Relaxed structures: Im-3m Ta(110) on Fm-3m RbF(100)

10 cells of Ta(110) on 5 of RbF(100), with [1-13] along [001]; the film is strained by +2.6% and −0.8% in the plane and −1.1% along its normal. The learned potential PET-MAD placed the film on the substrate, for up to three pairs of terminations. DFT then relaxed up to 6 Å on each side of the interface, with the rest of the substrate held and the rest of the film rigid, and the same atoms of each slab alone.

The interface (F35Rb35Ta50), relaxed in r2SCAN+rVV10:
120
Lattice="3.9514 3.9514 0 -11.8542 7.9028 0 0 0 43.2" pbc="T T F"
Rb 0 0.001 6.99
F -1.976 1.975 7.043
F 1.975 1.975 7.043
Rb -3.951 3.952 6.99
Rb 0 3.952 6.99
F -5.927 5.926 7.043
F -1.976 5.926 7.043
Rb -7.903 7.904 6.99
Rb -3.951 7.904 6.99
F -5.927 9.878 7.043
F 0.001 0.005 9.764
Rb -1.966 1.984 9.795
Rb 1.985 1.984 9.795
F -3.951 3.956 9.764
F 0.001 3.956 9.764
Rb -5.917 5.936 9.795
Rb -1.966 5.936 9.795
F -7.902 7.907 9.764
F -3.951 7.907 9.764
Rb -5.917 9.887 9.795
Rb 0 0 12.59
F -1.976 1.976 12.59
F 1.976 1.976 12.59
Rb -3.951 3.951 12.59
Rb 0 3.951 12.59
F -5.927 5.927 12.59
F -1.976 5.927 12.59
Rb -7.903 7.903 12.59
Rb -3.951 7.903 12.59
F -5.927 9.879 12.59
F 0 0 15.384
Rb -1.976 1.976 15.384
Rb 1.976 1.976 15.384
F -3.951 3.951 15.384
F 0 3.951 15.384
Rb -5.927 5.927 15.384
Rb -1.976 5.927 15.384
F -7.903 7.903 15.384
F -3.951 7.903 15.384
Rb -5.927 9.879 15.384
Rb 0 0 18.178
F -1.976 1.976 18.178
F 1.976 1.976 18.178
Rb -3.951 3.951 18.178
Rb 0 3.951 18.178
F -5.927 5.927 18.178
F -1.976 5.927 18.178
Rb -7.903 7.903 18.178
Rb -3.951 7.903 18.178
F -5.927 9.879 18.178
Rb -1.975 1.983 20.83
F 0.004 3.957 20.944
Rb 2.009 2.043 21
F -4.048 3.961 20.96
Rb -5.937 5.905 20.997
Rb -2.007 5.869 21.007
F -11.757 7.904 20.959
Rb -5.915 9.912 20.992
F -7.875 7.92 21.06
F -3.978 7.898 21.06
F -1.965 1.999 23.338
Rb 0.072 0.376 23.911
Rb -4.004 3.619 23.918
Rb 0.02 3.965 23.899
Rb -7.683 7.859 24.048
Rb -4.152 8.002 24.047
F -5.836 5.53 24.667
F -2.671 5.884 24.688
F -9.169 9.978 24.686
F -5.997 10.332 24.668
Ta -5.686 5.357 26.818
Ta -2.885 5.862 26.827
Ta -8.949 10.006 26.827
Ta -6.148 10.51 26.818
Ta 0.257 1.05 27.298
Ta -4.187 2.964 27.3
Ta -1.339 3.481 27.266
Ta 1.364 4.488 27.266
Ta -7.394 7.644 27.339
Ta -4.44 8.223 27.338
Ta -2.352 7.561 29.319
Ta -9.48 8.307 29.319
Ta -1.964 2.007 29.447
Ta 0.816 2.792 29.42
Ta -3.543 4.428 29.436
Ta -0.793 5.174 29.421
Ta -7.892 5.958 29.427
Ta -5.138 6.74 29.424
Ta -6.694 9.127 29.424
Ta -8.289 11.441 29.435
Ta 0.209 1.216 31.708
Ta -4.137 2.797 31.708
Ta -1.371 3.587 31.708
Ta 1.395 4.378 31.708
Ta -5.718 5.168 31.708
Ta -2.952 5.958 31.708
Ta -10.065 6.748 31.708
Ta -7.299 7.539 31.708
Ta -4.533 8.329 31.708
Ta -8.879 9.909 31.708
Ta -1.964 2.006 34.05
Ta 0.802 2.796 34.05
Ta 3.568 3.586 34.05
Ta -3.544 4.377 34.05
Ta -0.778 5.167 34.05
Ta -7.891 5.957 34.05
Ta -5.125 6.748 34.05
Ta -2.359 7.538 34.05
Ta -9.471 8.328 34.05
Ta -6.705 9.118 34.05
Ta 0.212 1.214 36.223
Ta -4.135 2.794 36.223
Ta -1.369 3.585 36.223
Ta 1.397 4.375 36.223
Ta -5.715 5.165 36.223
Ta -2.949 5.956 36.223
Ta -10.062 6.746 36.223
Ta -7.296 7.536 36.223
Ta -4.53 8.326 36.223
Ta -8.877 9.907 36.223

The strained slab of Im-3m Ta(110) alone (Ta50), relaxed in r2SCAN+rVV10:
50
Lattice="3.9514 3.9514 0 -11.8542 7.9028 0 0 0 22.4" pbc="T T F"
Ta 0.209 1.219 6.684
Ta -4.138 2.801 6.684
Ta -1.371 3.591 6.684
Ta 1.395 4.382 6.684
Ta -5.717 5.172 6.684
Ta -2.952 5.961 6.684
Ta -10.064 6.752 6.684
Ta -7.299 7.543 6.684
Ta -4.532 8.332 6.684
Ta -8.879 9.914 6.684
Ta -1.964 2.01 8.893
Ta 0.802 2.801 8.893
Ta 3.568 3.591 8.894
Ta -3.544 4.381 8.894
Ta -0.778 5.172 8.893
Ta -7.891 5.962 8.893
Ta -5.125 6.752 8.894
Ta -2.359 7.543 8.893
Ta -9.471 8.333 8.893
Ta -6.705 9.123 8.893
Ta 0.209 1.22 11.201
Ta -4.137 2.801 11.201
Ta -1.371 3.591 11.201
Ta 1.395 4.381 11.201
Ta -5.718 5.172 11.201
Ta -2.952 5.962 11.201
Ta -10.065 6.752 11.201
Ta -7.298 7.543 11.201
Ta -4.533 8.333 11.201
Ta -8.879 9.914 11.201
Ta -1.964 2.01 13.544
Ta 0.802 2.8 13.544
Ta 3.568 3.59 13.544
Ta -3.544 4.381 13.544
Ta -0.778 5.171 13.544
Ta -7.891 5.961 13.544
Ta -5.125 6.752 13.544
Ta -2.359 7.542 13.544
Ta -9.471 8.332 13.544
Ta -6.705 9.122 13.544
Ta 0.212 1.218 15.716
Ta -4.135 2.798 15.716
Ta -1.369 3.589 15.716
Ta 1.397 4.379 15.716
Ta -5.715 5.169 15.716
Ta -2.949 5.96 15.716
Ta -10.062 6.75 15.716
Ta -7.296 7.54 15.716
Ta -4.53 8.33 15.716
Ta -8.877 9.911 15.716
